Relaxed structures from a DFT study of a free-standing 0.64 nm thick (001) film of TiSi2 (Fddd); with a the shortest axis and c the longest, 3 atomic layers, with 5.1 F atoms/nm² adsorbed in an ordered layer on the top face

They can include metastable forms, forms that only their symmetry keeps from distorting, and reference structures, such as a clean host or a free molecule. Many lattices were held, and may come from another functional.

A film (1 F, 6 Si and 3 Ti atoms), relaxed in PBEsol:
10
Lattice="4.7607 0 0 -2.3597 4.1347 0 0 0 19.3" pbc="T T F"
Ti 2.474 0.057 7.41
Si 0.07 1.402 7.469
Si 2.51 2.837 7.479
Si 2.477 1.421 9.556
Si 0.13 2.817 9.553
Ti 0.113 0.069 9.711
Ti -1.113 2.12 11.646
Si 1.107 3.45 11.678
Si 1.414 0.852 11.873
F 0.839 0.587 13.439

A film (1 F, 6 Si and 3 Ti atoms), relaxed in PBEsol:
10
Lattice="4.7607 0 0 -2.3597 4.1347 0 0 0 19.3" pbc="T T F"
Si 0.152 1.473 7.366
Si 2.568 2.622 7.366
Ti 0.18 4.115 7.399
Ti -2.2 4.115 9.448
Si 2.54 1.38 9.543
Si 0.18 2.715 9.543
Si 1.398 0.655 11.614
Si 1.322 3.44 11.614
Ti -1.02 2.048 11.895
F -1.02 2.048 13.681

A film (1 F, 6 Si and 3 Ti atoms, net moment 0.5 μB), relaxed in r2SCAN:
10
Lattice="4.7607 0 0 -2.3597 4.1347 0 0 0 19.3" pbc="T T F"
Si 0.158 1.525 7.348
Si 2.562 2.57 7.348
Ti 0.18 4.115 7.41
Ti -2.2 4.115 9.419
Si 2.541 1.383 9.549
Si 0.179 2.712 9.549
Si 1.395 0.645 11.608
Si 1.325 3.451 11.608
Ti -1.02 2.048 11.918
F -1.02 2.048 13.709
